Relaxed surfaces of TbP (Fm-3m)

Miller indices refer to the conventional cell with roughly a = 5.7 Å. A slab's termination, or an adsorbate's site, needn't be the most stable one. Unless it was free, the lattice is the bulk crystal's, which may come from another functional.

A (100) slab (3 P and 3 Tb atoms), relaxed in RPBE:
6
Lattice="4.0635 0 0 0 4.0635 0 0 0 21.1267" pbc="T T F"
P 2.032 2.032 7.657
Tb 0 0 7.789
P 0 0 10.563
Tb 2.032 2.032 10.563
Tb 0 0 13.338
P 2.032 2.032 13.47

A (100) slab with H added as an adsorbate (1 H, 6 P and 6 Tb atoms), relaxed in RPBE with the first 8 atoms held:
13
Lattice="4.0635 4.0635 0 -4.0635 4.0635 0 0 0 21.1267" pbc="T T F"
P -2.032 2.032 6.407
P 2.032 2.032 6.407
Tb 0 0 6.539
Tb 0 4.064 6.539
P 0 0 9.313
Tb -2.032 2.032 9.313
Tb 2.032 2.032 9.313
P 0 4.064 9.313
Tb -0.065 4.043 12.044
Tb 3.999 4.084 12.044
P 1.974 2.032 12.27
P 1.892 6.095 12.27
H -1.097 2.032 13.289

A (100) slab with H added as an adsorbate (1 H, 6 P and 6 Tb atoms), relaxed in RPBE with the first 8 atoms held:
13
Lattice="4.0635 4.0635 0 -4.0635 4.0635 0 0 0 21.1267" pbc="T T F"
P -2.032 2.032 6.407
P 2.032 2.032 6.407
Tb 0 0 6.539
Tb 0 4.064 6.539
P 0 0 9.313
Tb -2.032 2.032 9.313
Tb 2.032 2.032 9.313
P 0 4.064 9.313
Tb -0.047 4.017 12.024
Tb 4.011 4.011 12.05
P 1.956 1.956 12.291
P 1.983 6.046 12.273
H 2.506 2.506 13.522

A (100) slab with H added as an adsorbate (1 H, 6 P and 6 Tb atoms), relaxed in RPBE with the first 8 atoms held:
13
Lattice="4.0635 4.0635 0 -4.0635 4.0635 0 0 0 21.1267" pbc="T T F"
P -2.032 2.032 6.407
P 2.032 2.032 6.407
Tb 0 0 6.539
Tb 0 4.064 6.539
P 0 0 9.313
Tb -2.032 2.032 9.313
Tb 2.032 2.032 9.313
P 0 4.064 9.313
Tb 0 0 12.032
Tb 0 4.064 12.032
P -2.032 2.032 12.279
P 2.032 2.032 12.347
H 2.032 2.032 13.785

A (100) slab with CO added as an adsorbate (1 C, 1 O, 6 P and 6 Tb atoms), relaxed in RPBE with the first 8 atoms held:
14
Lattice="4.0635 4.0635 0 -4.0635 4.0635 0 0 0 21.1267" pbc="T T F"
P -2.032 2.032 6.407
P 2.032 2.032 6.407
Tb 0 0 6.539
Tb 0 4.064 6.539
P 0 0 9.313
Tb -2.032 2.032 9.313
Tb 2.032 2.032 9.313
P 0 4.064 9.313
Tb 0.001 0.001 12.136
Tb -0.001 4.063 12.082
P 2.028 2.028 12.223
P 2.029 6.093 12.224
C 3.724 3.724 14.745
O 3.518 3.518 15.851

A (100) slab with CO added as an adsorbate (1 C, 1 O, 6 P and 6 Tb atoms), relaxed in RPBE with the first 8 atoms held:
14
Lattice="4.0635 4.0635 0 -4.0635 4.0635 0 0 0 21.1267" pbc="T T F"
P -2.032 2.032 6.407
P 2.032 2.032 6.407
Tb 0 0 6.539
Tb 0 4.064 6.539
P 0 0 9.313
Tb -2.032 2.032 9.313
Tb 2.032 2.032 9.313
P 0 4.064 9.313
Tb 0 0.001 12.086
Tb 0 4.064 12.086
P -2.032 2.032 12.213
P 2.032 2.033 12.216
O 2.032 3.497 16.831
C 2.032 2.374 17.024
